Relaxed surfaces of Ir2Co3Ni (Pm)

Miller indices refer to the conventional cell with roughly a = 4.5 Å, b = 4.2 Å, c = 4.5 Å, beta = 119.8°. A slab's termination, or an adsorbate's site, needn't be the most stable one. Unless it was free, the lattice is the bulk crystal's, which may come from another functional.

A (010) slab (9 Co, 6 Ir and 3 Ni atoms, net moment 25 μB), relaxed in r2SCAN with the first 9 atoms held:
18
Lattice="4.454 0 0 -2.218 3.8992 0 0 0 24.7689" pbc="T T F"
Ni 0.701 1.294 5.916
Co 2.931 2.557 6
Ir 0.673 3.873 5.955
Ir 0.011 0.012 7.99
Co 2.195 1.321 7.99
Co -0.034 2.577 7.992
Ni 0.71 1.316 10.09
Co 2.949 2.574 10.09
Ir 0.677 3.898 10.09
Ir 0.011 0.012 12.185
Co 2.191 1.321 12.184
Co -0.031 2.571 12.18
Ni 0.699 1.309 14.272
Co 2.938 2.567 14.282
Ir 0.662 3.887 14.28
Ir 0.006 0.021 16.337
Co 2.195 1.325 16.313
Co -0.023 2.577 16.324

A (010) slab with H2O added as an adsorbate (27 Co, 2 H, 18 Ir, 9 Ni and 1 O atoms, net moment 74 μB), relaxed in r2SCAN with the first 27 atoms held:
57
Lattice="-6.672 3.8992 0 -6.69 -3.8992 0 0 0 24.7689" pbc="T T F"
Ir -6.685 -3.878 5.935
Co -6.713 -1.322 5.948
Ir -8.903 0.022 5.935
Ir -4.449 0.022 5.935
Co -8.931 2.577 5.948
Co -4.477 2.577 5.948
Co -8.95 -2.574 5.958
Co -4.496 -2.574 5.958
Co -6.714 1.325 5.958
Ni -5.992 -2.59 8
Co -8.207 -1.331 7.99
Co -3.753 -1.331 7.99
Ir -10.483 -0.01 7.992
Ir -6.029 -0.01 7.992
Ir -1.575 -0.01 7.992
Ni -8.21 1.309 8
Ni -3.756 1.309 8
Co -5.971 2.568 7.99
Ir -6.682 -3.888 10.09
Co -4.499 -2.579 10.09
Co -6.723 -1.326 10.09
Ir -8.9 0.012 10.09
Ir -4.446 0.012 10.09
Co -6.717 1.32 10.09
Co -2.263 1.32 10.09
Co -8.941 2.573 10.09
Co -4.487 2.573 10.09
Ni -5.987 -2.587 12.188
Co -8.205 -1.322 12.194
Co -3.748 -1.321 12.191
Ir -10.476 0.001 12.176
Ir -6.024 -0.001 12.175
Ir -1.564 -0.001 12.183
Ni -8.207 1.318 12.186
Ni -3.747 1.321 12.182
Co -5.971 2.58 12.196
Co -4.512 -2.58 14.277
Co -6.735 -1.317 14.273
Co -2.272 -1.31 14.297
Ir -8.916 0.016 14.275
Ir -4.454 0.017 14.266
Ir -0.031 0.019 14.3
Co -6.723 1.323 14.275
Co -2.267 1.314 14.296
Co -4.505 2.588 14.274
Co -3.758 -1.348 16.241
Co -8.21 -1.333 16.261
Ir -10.466 -0.024 16.321
Ir -6.007 -0.024 16.315
Ni -8.199 1.271 16.34
Ni -3.766 1.311 16.322
Co -5.967 2.549 16.265
Ni -5.971 -2.592 16.353
Ir -1.527 -0.025 16.384
O -1.864 -0.06 18.691
H -2.734 0.35 18.793
H -2.004 -1 18.867

A (010) slab with H2O added as an adsorbate (27 Co, 2 H, 18 Ir, 9 Ni and 1 O atoms, net moment 74.1 μB), relaxed in r2SCAN with the first 27 atoms held:
57
Lattice="-6.672 3.8992 0 -6.69 -3.8992 0 0 0 24.7689" pbc="T T F"
Ni -5.989 -2.605 5.916
Ni -8.207 1.294 5.916
Ni -3.753 1.294 5.916
Co -8.213 -1.343 6
Co -3.759 -1.343 6
Ir -10.47 -0.026 5.955
Ir -6.017 -0.026 5.955
Ir -1.563 -0.026 5.955
Co -5.977 2.557 6
Ir -6.679 -3.888 7.99
Co -4.495 -2.579 7.99
Co -6.724 -1.322 7.992
Co -2.27 -1.322 7.992
Ir -8.897 0.012 7.99
Ir -4.443 0.012 7.99
Co -6.713 1.321 7.99
Co -2.259 1.321 7.99
Co -4.488 2.577 7.992
Ni -5.98 -2.583 10.09
Co -8.195 -1.325 10.09
Co -3.741 -1.325 10.09
Ir -10.467 -0.001 10.09
Ir -6.013 -0.001 10.09
Ir -1.559 -0.001 10.09
Ni -8.198 1.316 10.09
Ni -3.744 1.316 10.09
Co -5.959 2.574 10.09
Ir -6.671 -3.888 12.176
Co -4.493 -2.577 12.189
Co -6.715 -1.324 12.188
Ir -8.893 0.008 12.176
Ir -4.442 0.013 12.188
Co -6.715 1.315 12.189
Co -2.262 1.32 12.185
Co -8.938 2.567 12.18
Co -4.482 2.569 12.183
Ni -5.988 -2.593 14.268
Co -8.2 -1.331 14.277
Co -3.754 -1.323 14.298
Ir -10.469 -0.018 14.273
Ir -5.995 -0.008 14.3
Ir -1.564 -0.015 14.26
Ni -8.204 1.295 14.261
Ni -3.758 1.295 14.293
Co -5.969 2.567 14.273
Ir -6.698 -3.876 16.338
Co -8.94 -2.558 16.279
Co -4.503 -2.594 16.29
Co -6.743 -1.333 16.313
Ir -8.913 0.031 16.349
Co -6.737 1.337 16.31
Co -8.934 2.574 16.286
Co -4.49 2.602 16.316
Ir -4.484 0.032 16.409
O -4.223 -0.055 18.724
H -3.874 -0.943 18.883
H -3.48 0.544 18.88

A (010) slab with H2O added as an adsorbate (27 Co, 2 H, 18 Ir, 9 Ni and 1 O atoms, net moment 74.6 μB), relaxed in r2SCAN with the first 27 atoms held:
57
Lattice="-6.672 3.8992 0 -6.69 -3.8992 0 0 0 24.7689" pbc="T T F"
Ni -5.989 -2.605 5.916
Ni -8.207 1.294 5.916
Ni -3.753 1.294 5.916
Co -8.213 -1.343 6
Co -3.759 -1.343 6
Ir -10.47 -0.026 5.955
Ir -6.017 -0.026 5.955
Ir -1.563 -0.026 5.955
Co -5.977 2.557 6
Ir -6.679 -3.888 7.99
Co -4.495 -2.579 7.99
Co -6.724 -1.322 7.992
Co -2.27 -1.322 7.992
Ir -8.897 0.012 7.99
Ir -4.443 0.012 7.99
Co -6.713 1.321 7.99
Co -2.259 1.321 7.99
Co -4.488 2.577 7.992
Ni -5.98 -2.583 10.09
Co -8.195 -1.325 10.09
Co -3.741 -1.325 10.09
Ir -10.467 -0.001 10.09
Ir -6.013 -0.001 10.09
Ir -1.559 -0.001 10.09
Ni -8.198 1.316 10.09
Ni -3.744 1.316 10.09
Co -5.959 2.574 10.09
Ir -6.684 -3.888 12.187
Co -4.5 -2.579 12.183
Co -6.72 -1.329 12.173
Ir -8.895 0.011 12.183
Ir -4.44 0.008 12.184
Co -6.718 1.319 12.185
Co -2.261 1.313 12.191
Co -8.938 2.569 12.179
Co -4.485 2.57 12.175
Ni -5.991 -2.587 14.258
Co -8.2 -1.339 14.269
Co -3.743 -1.324 14.286
Ir -10.482 -0.012 14.272
Ir -6.031 -0.012 14.274
Ir -1.582 -0.029 14.298
Ni -8.217 1.313 14.281
Ni -3.756 1.312 14.265
Co -5.973 2.568 14.267
Ir -6.656 -3.866 16.322
Co -8.942 -2.557 16.298
Co -4.483 -2.571 16.295
Co -6.701 -1.327 16.325
Ir -8.892 -0.005 16.326
Ir -4.456 0.039 16.324
Co -6.704 1.322 16.299
Co -4.472 2.585 16.327
Co -8.919 2.58 16.446
O -2.254 -1.221 18.644
H -1.416 -0.757 18.792
H -8.754 1.754 18.872

A (010) slab with NH3 added as an adsorbate (27 Co, 3 H, 18 Ir, 1 N and 9 Ni atoms, net moment 73.9 μB), relaxed in r2SCAN with the first 27 atoms held:
58
Lattice="-6.672 3.8992 0 -6.69 -3.8992 0 0 0 24.7689" pbc="T T F"
Ni -5.989 -2.605 5.916
Ni -8.207 1.294 5.916
Ni -3.753 1.294 5.916
Co -8.213 -1.343 6
Co -3.759 -1.343 6
Ir -10.47 -0.026 5.955
Ir -6.017 -0.026 5.955
Ir -1.563 -0.026 5.955
Co -5.977 2.557 6
Ir -6.679 -3.888 7.99
Co -4.495 -2.579 7.99
Co -6.724 -1.322 7.992
Co -2.27 -1.322 7.992
Ir -8.897 0.012 7.99
Ir -4.443 0.012 7.99
Co -6.713 1.321 7.99
Co -2.259 1.321 7.99
Co -4.488 2.577 7.992
Ni -5.98 -2.583 10.09
Co -8.195 -1.325 10.09
Co -3.741 -1.325 10.09
Ir -10.467 -0.001 10.09
Ir -6.013 -0.001 10.09
Ir -1.559 -0.001 10.09
Ni -8.198 1.316 10.09
Ni -3.744 1.316 10.09
Co -5.959 2.574 10.09
Ir -6.678 -3.887 12.188
Co -4.498 -2.581 12.185
Co -6.718 -1.33 12.183
Ir -8.891 0.011 12.177
Ir -4.44 0.007 12.177
Co -6.711 1.321 12.19
Co -2.263 1.315 12.187
Co -8.934 2.574 12.186
Co -4.484 2.566 12.18
Ni -5.996 -2.608 14.294
Co -8.207 -1.333 14.269
Co -3.749 -1.334 14.279
Ir -10.474 -0.016 14.261
Ir -6.013 -0.021 14.272
Ir -1.536 -0.01 14.295
Ni -8.205 1.305 14.268
Ni -3.751 1.293 14.262
Co -5.975 2.579 14.301
Co -8.973 -2.558 16.297
Co -4.482 -2.56 16.288
Co -6.727 -1.289 16.315
Co -2.296 -1.333 16.298
Ir -8.912 0.024 16.341
Co -6.719 1.306 16.283
Co -4.48 2.574 16.289
Ir -6.717 -3.859 16.444
Ir -4.457 0.032 16.354
N -13.242 -0.036 18.619
H -6.073 3.025 18.928
H -6.073 -3.125 18.97
H -0.819 -0.037 19

A (010) slab with NH3 added as an adsorbate (27 Co, 3 H, 18 Ir, 1 N and 9 Ni atoms, net moment 73.8 μB), relaxed in r2SCAN with the first 27 atoms held:
58
Lattice="-6.672 3.8992 0 -6.69 -3.8992 0 0 0 24.7689" pbc="T T F"
Ir -6.685 -3.878 5.935
Co -6.713 -1.322 5.948
Ir -8.903 0.022 5.935
Ir -4.449 0.022 5.935
Co -8.931 2.577 5.948
Co -4.477 2.577 5.948
Co -8.95 -2.574 5.958
Co -4.496 -2.574 5.958
Co -6.714 1.325 5.958
Ni -5.992 -2.59 8
Co -8.207 -1.331 7.99
Co -3.753 -1.331 7.99
Ir -10.483 -0.01 7.992
Ir -6.029 -0.01 7.992
Ir -1.575 -0.01 7.992
Ni -8.21 1.309 8
Ni -3.756 1.309 8
Co -5.971 2.568 7.99
Ir -6.682 -3.888 10.09
Co -4.499 -2.579 10.09
Co -6.723 -1.326 10.09
Ir -8.9 0.012 10.09
Ir -4.446 0.012 10.09
Co -6.717 1.32 10.09
Co -2.263 1.32 10.09
Co -8.941 2.573 10.09
Co -4.487 2.573 10.09
Ni -5.989 -2.581 12.184
Co -8.201 -1.321 12.193
Co -3.752 -1.32 12.196
Ir -10.476 0 12.176
Ir -6.018 -0.001 12.184
Ir -1.567 0.001 12.178
Ni -8.2 1.322 12.183
Ni -3.75 1.314 12.186
Co -5.968 2.578 12.195
Ir -6.699 -3.881 14.273
Co -4.504 -2.576 14.274
Co -6.723 -1.308 14.299
Co -2.285 -1.312 14.277
Ir -8.905 0.017 14.268
Ir -4.486 0.019 14.295
Co -6.718 1.31 14.298
Co -2.276 1.32 14.279
Co -4.496 2.582 14.271
Co -8.21 -1.348 16.244
Ni -5.981 -2.635 16.339
Co -3.749 -1.35 16.259
Ir -10.463 -0.027 16.317
Ir -1.56 -0.022 16.323
Ni -8.223 1.314 16.325
Ni -3.728 1.31 16.346
Co -5.971 2.566 16.252
Ir -5.98 -0.023 16.414
N -6.207 -0.031 18.587
H -6.037 -0.962 18.948
H -7.137 0.264 18.866
H -5.528 0.607 18.986
